Relaxed structures from a DFT study of these cases:
- (cyclopentadienyl)tris(dimethylamido)hafnium adsorbed on a full inhibitor layer of pivalic acid (bound by tBuCOOH + OH* → C5H9O2* + H2O; 2.8 per nm²) on amorphous SiO2 with 4.1 OH per nm²
- the reaction O-H* + HfCp(NMe2)3 → O-Hf(C5H5)(NMe2)2* + HNMe2 (HfCp(NMe2)3 = (cyclopentadienyl)tris(dimethylamido)hafnium) at a full inhibitor layer of pivalic acid (bound by tBuCOOH + OH* → C5H9O2* + H2O; 2.8 per nm²) on amorphous SiO2 with 4.1 OH per nm²
- the reaction [C5H9O2]* + HfCp(NMe2)3 → NMe2* + [C5H9O2]Hf(C5H5)(NMe2)2 (HfCp(NMe2)3 = (cyclopentadienyl)tris(dimethylamido)hafnium) at a full inhibitor layer of pivalic acid (bound by tBuCOOH + OH* → C5H9O2* + H2O; 2.8 per nm²) on amorphous SiO2 with 4.1 OH per nm²
- (cyclopentadienyl)tris(dimethylamido)hafnium adsorbed on a full inhibitor layer of pivalic acid (bound by tBuCOOH + OH* → C5H9O2* + H2O; 2.8 per nm²), less one molecule per cell, on amorphous SiO2 with 4.1 OH per nm²
- the reaction O-H* + HfCp(NMe2)3 → O-Hf(C5H5)(NMe2)2* + HNMe2 (HfCp(NMe2)3 = (cyclopentadienyl)tris(dimethylamido)hafnium) at a full inhibitor layer of pivalic acid (bound by tBuCOOH + OH* → C5H9O2* + H2O; 2.8 per nm²), less one molecule per cell, on amorphous SiO2 with 4.1 OH per nm²
- the reaction [C5H9O2]* + HfCp(NMe2)3 → NMe2* + [C5H9O2]Hf(C5H5)(NMe2)2 (HfCp(NMe2)3 = (cyclopentadienyl)tris(dimethylamido)hafnium) at a full inhibitor layer of pivalic acid (bound by tBuCOOH + OH* → C5H9O2* + H2O; 2.8 per nm²), less one molecule per cell, on amorphous SiO2 with 4.1 OH per nm²

They can include metastable forms and reference structures, such as a clean host or a free molecule. Learned potentials proposed many of the starting structures, and made any amorphous part.

A slab (C26H59HfN3O63Si29), relaxed in r2SCAN+rVV10 with the first 34 atoms held:
181
Lattice="12.0481 0 0 -0.1842 12.0409 0 0 0 30" pbc="T T F"
H 6.495 8.504 6
H 1.397 2.37 6.221
H 5.891 4.253 6.189
H 11.44 11.547 6.236
O 0.269 11.591 6.618
O 0.771 2.226 6.933
O 8.161 3.645 7.092
H 10.633 4.226 7.212
Si 6.606 3.958 7.436
Si 6.571 8.685 7.449
Si 0.771 0.764 7.654
O 7.192 10.182 7.744
H 2.94 4.14 7.884
Si 9.444 3.98 8.027
O 5.941 2.668 8.148
O 7.549 7.546 8.092
O 5.076 8.57 8.086
O 2.237 0.405 8.21
O 6.488 5.182 8.481
O 9.145 0.083 8.704
O 11.695 0.874 8.784
O 9.067 5.368 8.81
O 3.884 10.753 8.875
O 9.703 2.679 8.951
Si 7.654 6.183 8.968
Si 7.948 10.878 9.001
Si 3.326 0.06 9.346
Si 10.2 1.178 9.301
Si 4.285 9.267 9.312
O 8.806 9.659 9.647
O 2.968 8.441 9.835
O 6.863 11.426 10.101
O 5.329 9.28 10.562
O 2.308 11.819 10.685
Si 2.991 4.324 9.341
O 2.927 5.912 9.535
O 4.461 1.179 9.665
Si 5.352 2.534 9.669
O 4.375 3.776 9.973
O 1.797 3.613 10.176
O 7.323 6.471 10.515
Si 2.801 7.052 10.65
O 6.498 2.652 10.835
O 10.361 1.116 10.896
Si 9.217 9.482 11.206
O 10.713 10.021 11.397
O 1.402 6.813 11.462
O 11.742 3.323 11.585
O 4.12 7.06 11.615
O 9.042 3.19 11.721
Si 1.312 3.361 11.703
O 9.033 7.978 11.741
Si 7.124 11.495 11.701
Si 10.461 2.396 11.897
Si 4.993 8.407 11.927
O 7.954 0.881 12.026
Si 7.618 2.456 11.996
Si 7.704 7.067 11.962
Si 2.038 0.345 12.119
O 8.218 10.386 12.102
O 1.999 1.971 12.225
O 0.341 11.895 12.311
O 6.435 7.948 12.509
O 1.732 4.587 12.711
Si 11.52 10.598 12.665
O 5.888 11.309 12.723
O 4.026 9.291 12.881
O 8.034 5.885 12.992
Si 1.211 6.125 12.957
O 0.472 9.39 13.052
O 2.806 11.688 13.228
O 10.742 1.787 13.353
O 7.202 2.768 13.546
H 5.804 5.4 13.588
H 4.058 5.359 13.797
O 11.884 6.035 13.815
O 10.469 11.153 13.793
O 2.017 7.25 13.852
Si 3.405 10.353 13.937
C 5.007 5.065 14.246
H 5.034 3.974 14.291
Si 1.193 8.607 14.275
Si 10.366 0.612 14.367
O 9.449 4.207 14.427
Si 5.982 11.282 14.374
Si 8.699 5.627 14.455
H 7.988 10.268 14.542
O 8.82 0.818 14.746
Si 7.518 1.793 14.817
O 9.687 6.868 14.772
O 6.286 0.755 14.902
H 5.805 7.621 14.934
O 2.281 9.64 14.867
O 7.101 10.261 14.913
O 4.57 10.776 14.952
H 10.1 3.892 15.081
H 4.051 7.49 15.149
Si 11.255 6.769 15.207
H 2.021 0.699 15.274
H 2.27 2.455 15.325
O 0.006 8.216 15.277
H 9.701 9.585 15.542
O 7.51 5.635 15.552
C 5.105 5.675 15.642
C 5.018 7.211 15.567
O 11.377 0.724 15.662
C 2.195 1.549 15.933
O 11.383 2.96 15.922
H 3.015 5.463 16.102
C 11.86 1.879 16.169
O 7.525 2.587 16.238
C 6.439 5.397 16.319
H 3.148 1.391 16.44
H 7.812 8.168 16.375
H 3.971 4.023 16.469
C 3.974 5.114 16.496
H 5.118 7.664 16.556
C 9.921 9.646 16.617
O 11.494 6.153 16.651
H 10.954 9.99 16.704
H 5.222 1.572 17.045
C 1.072 1.666 16.979
H 9.267 10.43 17.04
H 0.747 11.545 17.158
H 1.285 3.795 17.293
H 2.117 8.406 17.314
N 9.718 8.371 17.251
C 7.978 1.959 17.389
C 8.301 8.097 17.356
O 9.142 1.716 17.534
O 6.562 5.102 17.481
H 4.077 5.42 17.535
H 1.242 6.231 17.491
H 6.573 11.595 17.561
H 10.691 4.448 17.71
C 1 0.381 17.803
H 8.118 7.102 17.76
C 1.304 2.873 17.876
C 5.504 1.999 18.008
H 5.429 3.084 17.95
H 8.945 4.381 17.986
H 3.367 7.339 17.98
H 7.798 8.835 18.01
C 2.385 7.778 18.165
H 1.905 0.293 18.408
C 6.911 1.572 18.406
H 2.275 2.784 18.369
N 1.361 6.743 18.365
Hf 11.05 7.34 18.443
C 6.986 0.038 18.514
H 0.137 0.386 18.473
C 9.922 4.516 18.469
H 0.527 2.94 18.639
H 4.798 1.638 18.761
H 7.795 11.762 18.832
H 0.69 10.022 19.03
H 10.092 10.41 19.014
H 2.65 5.219 19.108
H 2.453 8.407 19.051
H 10.051 3.684 19.177
N 9.956 5.793 19.187
H 6.071 11.738 19.251
C 1.756 5.775 19.402
H 0.94 5.074 19.576
C -0.041 9.443 19.574
C 10.618 9.666 19.59
H 7.234 3.29 19.698
C 7.293 2.202 19.751
H 7.971 5.52 19.815
H 8.305 1.919 20.039
C 8.967 5.693 20.246
H 1.968 6.293 20.333
C 10.027 8.712 20.434
H 6.599 1.853 20.519
C 0.232 8.381 20.48
H 8.968 8.62 20.617
H 1.206 8.029 20.767
H 9.185 4.837 20.904
H 8.914 6.585 20.859
C 11.061 7.921 20.995
H 10.94 7.109 21.695

A slab (C24H52HfN2O63Si29), relaxed in r2SCAN+rVV10 with the first 34 atoms held:
171
Lattice="12.0481 0 0 -0.1842 12.0409 0 0 0 30" pbc="T T F"
H 6.495 8.504 6
H 1.397 2.37 6.221
H 5.891 4.253 6.189
H 11.44 11.547 6.235
O 0.269 11.591 6.618
O 0.771 2.226 6.933
O 8.161 3.645 7.092
H 10.633 4.226 7.212
Si 6.606 3.958 7.436
Si 6.571 8.685 7.449
Si 0.771 0.764 7.654
O 7.192 10.182 7.744
H 2.94 4.14 7.884
Si 9.444 3.98 8.027
O 5.941 2.668 8.148
O 7.549 7.546 8.092
O 5.076 8.57 8.086
O 2.237 0.405 8.21
O 6.488 5.182 8.481
O 9.145 0.083 8.704
O 11.695 0.874 8.784
O 9.067 5.368 8.81
O 3.884 10.753 8.875
O 9.703 2.679 8.951
Si 7.654 6.183 8.968
Si 7.948 10.878 9.001
Si 3.326 0.06 9.346
Si 10.2 1.178 9.301
Si 4.285 9.267 9.312
O 8.806 9.659 9.647
O 2.968 8.441 9.835
O 6.863 11.426 10.101
O 5.329 9.28 10.562
O 2.308 11.819 10.685
Si 3.001 4.315 9.336
O 2.972 5.907 9.507
O 4.467 1.171 9.662
Si 5.358 2.525 9.672
O 4.376 3.76 9.98
O 1.792 3.621 10.164
O 7.309 6.467 10.516
Si 2.824 7.041 10.62
O 6.503 2.635 10.839
O 10.342 1.105 10.897
Si 9.199 9.468 11.211
O 1.404 6.813 11.384
O 10.688 10.013 11.423
O 11.731 3.299 11.568
O 4.12 7.054 11.612
Si 1.3 3.35 11.685
O 9.007 7.963 11.747
Si 7.109 11.488 11.702
O 9.033 3.177 11.752
Si 10.451 2.378 11.906
Si 4.973 8.414 11.928
Si 7.607 2.442 12.019
Si 7.668 7.063 11.968
Si 2.016 0.337 12.116
O 7.946 0.864 12.051
O 8.193 10.367 12.108
O 1.993 1.966 12.212
O 0.309 11.907 12.281
O 6.414 7.964 12.517
O 1.704 4.591 12.683
Si 11.503 10.61 12.676
O 5.863 11.292 12.711
Si 1.175 6.131 12.858
O 3.986 9.29 12.867
O 7.951 5.886 13.02
O 0.487 9.419 13.039
O 2.752 11.672 13.252
O 10.739 1.78 13.364
O 7.17 2.748 13.562
O 11.759 6.093 13.556
H 5.645 5.396 13.755
O 1.948 7.215 13.822
O 10.472 11.154 13.83
Si 3.371 10.336 13.946
H 3.913 5.293 14.066
Si 1.162 8.592 14.257
H 7.889 10.102 14.302
Si 10.369 0.619 14.403
Si 5.97 11.249 14.362
O 9.325 4.272 14.532
C 4.899 5.071 14.477
Si 8.592 5.699 14.506
H 4.979 3.988 14.594
O 9.62 6.935 14.745
O 8.832 0.853 14.798
Si 7.497 1.782 14.843
O 6.292 0.712 14.909
O 2.264 9.592 14.878
O 7.119 10.237 14.864
O 4.553 10.755 14.943
Si 11.21 6.736 14.99
H 5.727 7.692 15.005
H 2.097 1.278 15.061
H 9.941 3.947 15.213
H 3.972 7.533 15.19
O -0.077 8.185 15.197
H 2.024 3.035 15.319
O 7.43 5.866 15.614
C 4.935 7.305 15.647
O 11.415 0.746 15.673
C 2.151 2.068 15.812
C 5.044 5.782 15.826
O 11.219 2.963 15.978
C 11.818 1.935 16.181
H 3.145 2.034 16.26
O 7.445 2.587 16.255
O 11.517 5.948 16.345
H 9.607 10.011 16.325
H 2.977 5.523 16.358
C 6.412 5.511 16.428
H 4.994 7.822 16.608
C 3.96 5.287 16.774
H 8.038 8.363 16.829
H 1.16 11.746 16.832
C 1.092 1.859 16.913
H 4.014 4.206 16.896
H 5.146 1.482 17.025
H 2.358 7.506 17.127
H 11.21 10.036 17.054
C 10.165 9.81 17.251
C 7.891 1.994 17.429
H 0.989 3.956 17.444
O 6.618 5.114 17.543
H 6.592 11.59 17.534
C 1.306 0.5 17.577
O 9.059 1.809 17.612
N 9.975 8.435 17.67
H 4.05 5.748 17.757
C 8.543 8.175 17.787
C 1.17 2.996 17.93
H 5.311 3.02 17.9
H 10.304 4.155 17.855
H 1.063 9.716 17.853
C 5.403 1.939 17.98
C 1.798 7.634 18.04
H 9.793 10.52 18.007
H 2.256 0.506 18.116
Hf 11.355 6.993 18.084
H 8.349 7.144 18.077
H 0.507 0.271 18.286
C 6.812 1.558 18.413
H 2.164 3.009 18.384
C 1.105 8.8 18.419
C 6.943 0.026 18.503
H 8.083 8.843 18.532
H 4.693 1.584 18.731
H 0.428 2.867 18.72
H 8.744 4.38 18.654
C 9.829 4.436 18.795
H 7.75 11.785 18.857
H 2.005 5.658 19.054
C 1.614 6.665 19.053
N 10.219 5.772 19.2
H 6.01 11.685 19.2
H 10.111 3.686 19.55
C 0.495 8.563 19.676
C 7.127 2.179 19.78
H 6.987 3.26 19.756
H 8.152 1.962 20.078
C 0.816 7.245 20.071
H -0.113 9.266 20.226
H 8.54 6.079 20.43
H 6.448 1.759 20.526
C 9.637 6.142 20.47
H 9.895 7.17 20.738
H 0.494 6.753 20.977
H 9.975 5.481 21.283

A slab (C15H36O63Si29), relaxed in r2SCAN+rVV10 with the first 34 atoms held:
143
Lattice="12.0481 0 0 -0.1842 12.0409 0 0 0 27.5" pbc="T T F"
H 6.495 8.504 6
H 1.397 2.37 6.221
H 5.891 4.253 6.189
H 11.44 11.547 6.235
O 0.269 11.591 6.618
O 0.771 2.226 6.933
O 8.161 3.645 7.092
H 10.633 4.226 7.212
Si 6.606 3.958 7.436
Si 6.571 8.685 7.449
Si 0.771 0.764 7.654
O 7.192 10.182 7.743
H 2.94 4.14 7.884
Si 9.444 3.98 8.027
O 5.941 2.668 8.148
O 7.549 7.546 8.092
O 5.076 8.57 8.086
O 2.237 0.405 8.21
O 6.488 5.182 8.481
O 9.145 0.083 8.704
O 11.695 0.874 8.784
O 9.067 5.368 8.81
O 3.884 10.753 8.875
O 9.703 2.679 8.951
Si 7.654 6.183 8.968
Si 7.948 10.878 9
Si 3.326 0.06 9.347
Si 10.2 1.178 9.301
Si 4.285 9.267 9.312
O 8.806 9.659 9.647
O 2.968 8.441 9.835
O 6.863 11.426 10.101
O 5.329 9.28 10.562
O 2.308 11.819 10.685
Si 3.005 4.299 9.333
O 3 5.894 9.468
O 4.473 1.164 9.657
Si 5.357 2.518 9.663
O 4.378 3.749 9.987
O 1.8 3.599 10.165
O 7.303 6.461 10.511
Si 2.847 7.024 10.582
O 6.526 2.626 10.799
O 10.323 1.097 10.906
Si 9.188 9.48 11.218
O 1.409 6.796 11.298
O 10.661 10.024 11.495
O 11.724 3.268 11.556
O 4.139 7.027 11.578
Si 1.294 3.312 11.681
O 9.01 7.97 11.729
Si 7.083 11.488 11.706
O 9.029 3.165 11.798
Si 10.447 2.359 11.925
Si 4.983 8.387 11.921
Si 7.587 2.442 12.007
Si 7.685 7.061 11.951
Si 1.997 0.286 12.135
O 7.922 0.862 12.081
O 8.15 10.352 12.11
O 1.959 1.923 12.226
O 0.301 11.822 12.284
O 6.421 7.931 12.521
O 1.67 4.577 12.66
O 5.829 11.305 12.709
Si 1.146 6.125 12.76
Si 11.433 10.614 12.786
O 4.01 9.227 12.897
O 8.069 5.89 12.975
O 2.762 11.582 13.213
O 11.674 6.16 13.34
O 0.264 9.365 13.303
O 10.74 1.814 13.414
O 7.055 2.789 13.51
O 1.915 7.175 13.751
O 10.355 11.23 13.868
Si 3.352 10.269 13.958
H 7.836 10.145 14.257
Si 1.128 8.485 14.355
Si 5.917 11.286 14.361
Si 10.276 0.685 14.456
H 4.745 5.509 14.521
Si 8.515 5.748 14.523
O 9.137 4.281 14.746
O 8.744 1.016 14.833
Si 7.358 1.854 14.811
O 6.182 0.764 14.897
Si 11.256 6.535 14.9
O 9.663 6.843 14.898
O 2.271 9.488 14.889
O 7.134 10.365 14.879
O 4.53 10.73 14.951
O 0.982 0.163 15.118
H 5.324 7.856 15.212
O 7.12 6.096 15.311
O 0.039 7.86 15.384
C 4.411 5.28 15.534
H 3.335 5.46 15.589
H 9.215 3.927 15.671
H 4.591 4.219 15.729
H 11.284 4.51 15.831
O 11.065 0.884 15.9
O 11.714 5.364 15.92
C 0.341 0.626 16.03
O 7.244 2.695 16.216
C 4.936 7.644 16.208
H 3.873 7.888 16.227
C 6.606 5.843 16.536
C 5.122 6.165 16.573
H 2.931 1.206 16.656
H 1.173 3.082 16.839
H 5.448 8.298 16.917
O 9.254 3.155 17.076
C 8.138 2.707 17.234
H 2.372 11.628 17.237
C 2.386 0.649 17.419
C 0.897 0.986 17.39
O 7.274 5.415 17.442
H 6.975 0.258 17.474
C 0.681 2.49 17.615
H 11.668 2.74 17.631
H 8.688 0.221 17.928
H 5.541 2.264 18.026
C 4.561 5.892 17.964
H 3.513 6.196 17.992
C 7.694 0.546 18.242
H 4.614 4.831 18.209
H 0.067 11.151 18.299
H 2.796 0.907 18.398
C 0.14 0.185 18.457
H 11.126 0.429 18.451
C 7.656 2.065 18.511
H 1.115 2.774 18.576
H 5.106 6.446 18.729
C 6.226 2.498 18.842
H 6.189 3.569 19.036
H 7.438 0.022 19.164
H 0.543 0.427 19.442
H 9.62 2.092 19.443
C 8.605 2.431 19.648
H 5.893 1.967 19.735
H 8.631 3.511 19.796
H 8.262 1.96 20.57

A slab (C26H59HfN3O63Si29), relaxed in r2SCAN+rVV10 with the first 34 atoms held:
181
Lattice="12.0481 0 0 -0.1842 12.0409 0 0 0 30" pbc="T T F"
H 6.495 8.504 6
H 1.397 2.37 6.221
H 5.891 4.253 6.189
H 11.44 11.547 6.236
O 0.269 11.591 6.618
O 0.771 2.226 6.933
O 8.161 3.645 7.092
H 10.633 4.226 7.212
Si 6.606 3.958 7.436
Si 6.571 8.685 7.449
Si 0.771 0.764 7.654
O 7.192 10.182 7.744
H 2.94 4.14 7.884
Si 9.444 3.98 8.027
O 5.941 2.668 8.148
O 7.549 7.546 8.092
O 5.076 8.57 8.086
O 2.237 0.405 8.21
O 6.488 5.182 8.481
O 9.145 0.083 8.704
O 11.695 0.874 8.784
O 9.067 5.368 8.81
O 3.884 10.753 8.875
O 9.703 2.679 8.951
Si 7.654 6.183 8.968
Si 7.948 10.878 9.001
Si 3.326 0.06 9.346
Si 10.2 1.178 9.301
Si 4.285 9.267 9.312
O 8.806 9.659 9.647
O 2.968 8.441 9.835
O 6.863 11.426 10.101
O 5.329 9.28 10.562
O 2.308 11.819 10.685
Si 3.004 4.294 9.332
O 3.005 5.889 9.467
O 4.473 1.162 9.66
Si 5.357 2.517 9.66
O 4.373 3.742 9.991
O 1.794 3.588 10.153
O 7.299 6.465 10.512
Si 2.853 7.022 10.578
O 6.541 2.63 10.775
O 10.337 1.099 10.908
Si 9.196 9.47 11.215
O 1.414 6.796 11.29
O 10.68 10 11.484
O 11.731 3.263 11.583
O 4.144 7.026 11.577
Si 1.302 3.308 11.675
O 9.005 7.963 11.734
Si 7.093 11.49 11.704
O 9.04 3.161 11.811
Si 10.455 2.35 11.945
Si 4.981 8.392 11.915
Si 7.59 2.448 11.991
Si 7.669 7.066 11.958
Si 2.003 0.276 12.141
O 7.93 0.869 12.068
O 8.161 10.352 12.103
O 1.965 1.914 12.216
O 0.314 11.807 12.355
O 6.419 7.963 12.519
O 1.703 4.575 12.637
O 5.846 11.315 12.717
Si 1.172 6.121 12.752
Si 11.425 10.585 12.797
O 4 9.253 12.859
O 7.983 5.904 13.01
O 11.704 6.137 13.334
O 0.252 9.339 13.33
O 2.757 11.607 13.26
O 10.751 1.789 13.434
O 7.004 2.803 13.47
O 1.939 7.165 13.742
O 10.288 11.211 13.81
Si 3.37 10.266 13.957
H 7.821 10.109 14.222
H 3.75 2.485 14.34
Si 10.212 0.652 14.435
H 5.745 5.358 14.408
Si 1.153 8.47 14.368
Si 5.937 11.3 14.368
Si 8.489 5.829 14.559
O 9.176 4.349 14.658
O 8.698 1.078 14.786
Si 7.311 1.896 14.785
H 3.451 4.181 14.762
O 9.694 6.911 14.833
O 6.162 0.778 14.915
H 1.316 1.839 14.902
Si 11.263 6.536 14.876
O 2.315 9.455 14.875
O 7.189 10.42 14.881
O 4.56 10.705 14.944
H 5.358 6.977 15.021
H 1.105 3.589 15.103
C 3.738 3.207 15.16
C 5.839 6.02 15.269
O 0.08 7.827 15.404
C 1.347 2.66 15.619
H 4.748 3.285 15.56
H 9.216 3.952 15.555
N 7.237 6.211 15.623
O 0.465 11.398 15.625
H 11.214 4.508 15.744
O 10.908 0.67 15.922
O 11.629 5.357 15.924
H 3.133 0.635 15.98
H 5.282 5.579 16.102
C 2.756 2.741 16.23
O 7.16 2.792 16.153
H 0.593 2.474 16.387
C 11.656 11.822 16.356
H 7.063 8.088 16.589
H 3.388 7.162 16.681
C 3.154 1.373 16.783
C 7.417 7.067 16.785
O 9.146 3.268 17.065
H 8.468 7.118 17.069
H 4.162 1.389 17.2
C 7.97 2.999 17.208
O 2.852 4.991 17.164
H 10.177 9.747 17.175
H 2.97 8.774 17.293
C 2.648 3.748 17.356
C 3.555 7.866 17.494
H 4.615 8.165 17.474
H 9.272 11.235 17.5
H 2.467 1.055 17.567
H 6.85 6.674 17.637
H 5.306 3.225 17.711
H 0.592 9.616 17.67
C 10.116 10.624 17.825
C 11.435 11.42 17.799
H 6.429 0.922 17.922
H 11.791 6.937 18.079
H 1.495 11.041 18.183
H 10.693 1.28 18.334
H 11.519 4.285 18.322
C 0.534 10.53 18.264
H 6.069 4.655 18.416
C 7.28 2.843 18.541
O 2.283 3.389 18.519
C 5.936 3.576 18.526
C 11.498 0.631 18.68
H 0.378 1.21 18.685
C 7.045 1.331 18.725
H 7.992 0.786 18.755
N 3.193 7.283 18.768
H 9.926 10.279 18.844
C -0.07 6.359 18.972
C 11.847 4.96 19.097
Hf 2.311 5.507 19.26
H 0.375 10.255 19.309
H 5.406 3.399 19.462
H 8.385 4.443 19.514
H 2.66 9.145 19.639
H 11.285 0.325 19.707
H 6.526 1.169 19.672
H 9.138 2.858 19.675
C 8.181 3.379 19.65
C 3.313 8.276 19.818
H 4.344 8.656 19.887
C 0.422 6.861 20.202
C 0.198 4.595 20.405
H 5.123 6.452 20.372
H 0.635 7.896 20.42
H 7.686 3.244 20.613
N 3.67 4.975 20.694
H 0.229 3.589 20.794
H 3.063 7.86 20.798
H 5.728 4.981 21.148
C 4.874 5.673 21.09
C 0.585 5.769 21.09
H 2.556 3.28 21.262
H 4.284 3.167 21.594
C 3.425 3.856 21.582
H 0.949 5.824 22.105
H 4.775 6.134 22.086
H 3.262 4.181 22.622

A slab (C12H33NO61Si29), relaxed in r2SCAN+rVV10 with the first 34 atoms held:
136
Lattice="12.0481 0 0 -0.1842 12.0409 0 0 0 30" pbc="T T F"
H 6.495 8.504 6
H 1.397 2.37 6.221
H 5.891 4.253 6.189
H 11.44 11.547 6.235
O 0.269 11.591 6.618
O 0.771 2.226 6.933
O 8.161 3.645 7.092
H 10.633 4.226 7.212
Si 6.606 3.958 7.436
Si 6.571 8.685 7.449
Si 0.771 0.764 7.654
O 7.192 10.182 7.744
H 2.94 4.14 7.884
Si 9.444 3.98 8.027
O 5.941 2.668 8.148
O 7.549 7.546 8.092
O 5.076 8.57 8.086
O 2.237 0.405 8.21
O 6.488 5.182 8.481
O 9.145 0.083 8.704
O 11.695 0.874 8.784
O 9.067 5.368 8.81
O 3.884 10.753 8.875
O 9.703 2.679 8.951
Si 7.654 6.183 8.968
Si 7.948 10.878 9.001
Si 3.326 0.06 9.346
Si 10.2 1.178 9.301
Si 4.285 9.267 9.312
O 8.806 9.659 9.647
O 2.968 8.441 9.835
O 6.863 11.426 10.101
O 5.329 9.28 10.562
O 2.308 11.819 10.685
Si 3.01 4.299 9.331
O 3.018 5.895 9.457
O 4.473 1.162 9.655
Si 5.355 2.515 9.658
O 4.379 3.746 9.989
O 1.801 3.604 10.159
O 7.3 6.459 10.512
Si 2.854 7.021 10.573
O 6.534 2.619 10.781
O 10.325 1.099 10.906
Si 9.179 9.471 11.222
O 1.412 6.788 11.277
O 11.726 3.273 11.547
O 10.648 10.019 11.521
O 4.14 7.026 11.576
Si 1.297 3.314 11.675
O 9.001 7.96 11.736
Si 7.082 11.489 11.706
O 9.03 3.171 11.781
Si 10.449 2.368 11.917
Si 4.98 8.388 11.921
Si 7.592 2.444 11.987
Si 7.673 7.052 11.959
Si 1.991 0.284 12.135
O 7.926 0.863 12.084
O 8.139 10.345 12.112
O 1.958 1.922 12.217
O 0.294 11.82 12.287
O 6.417 7.939 12.522
O 1.677 4.578 12.651
Si 1.153 6.127 12.742
O 5.825 11.312 12.707
Si 11.42 10.623 12.805
O 4.009 9.229 12.896
O 8.011 5.879 12.996
O 2.746 11.574 13.219
O 11.679 6.168 13.31
O 0.249 9.382 13.345
O 10.732 1.834 13.411
O 7.036 2.806 13.476
O 1.922 7.183 13.726
O 10.354 11.262 13.889
Si 3.35 10.267 13.96
H 5.732 5.441 14.176
H 7.781 10.076 14.235
Si 1.133 8.476 14.362
Si 5.914 11.3 14.357
Si 10.259 0.721 14.463
Si 8.481 5.784 14.553
O 9.184 4.313 14.717
O 8.732 1.081 14.85
Si 7.332 1.889 14.786
O 6.175 0.779 14.893
Si 11.259 6.52 14.872
O 9.678 6.861 14.874
O 2.279 9.478 14.897
O 7.151 10.409 14.883
O 4.529 10.736 14.948
O 1 0.415 15.113
C 5.793 5.833 15.191
H 5.164 6.73 15.249
O 0.06 7.824 15.389
N 7.166 6.148 15.544
H 9.167 3.994 15.647
H 11.24 4.482 15.689
O 11.027 0.925 15.919
H 5.371 5.078 15.869
O 11.692 5.313 15.866
C 0.317 0.754 16.048
O 7.158 2.787 16.147
H 2.766 1.703 16.788
C 7.31 6.648 16.896
H 6.718 7.561 17.033
H 8.352 6.887 17.109
H 2.519 12.014 17.115
O 9.006 3.402 17.228
C 7.926 2.852 17.251
H 0.723 3.187 17.294
H 7.243 0.24 17.413
C 2.344 0.946 17.451
C 0.819 1.01 17.453
H 6.968 5.91 17.637
H 5.349 1.856 17.653
C 0.337 2.387 17.929
H 11.298 2.45 17.94
H 0.377 10.96 18.028
H 8.798 0.551 18.205
C 7.717 0.677 18.294
C 0.056 11.951 18.358
H 11.014 11.981 18.367
H 2.712 1.126 18.463
C 7.346 2.166 18.467
C 5.824 2.317 18.518
H 5.53 3.369 18.554
H 0.707 2.562 18.942
H 7.376 0.124 19.172
H 0.599 0.062 19.378
H 5.447 1.829 19.418
H 9.082 2.599 19.701
C 8 2.723 19.729
H 7.784 3.787 19.845
H 7.609 2.196 20.602
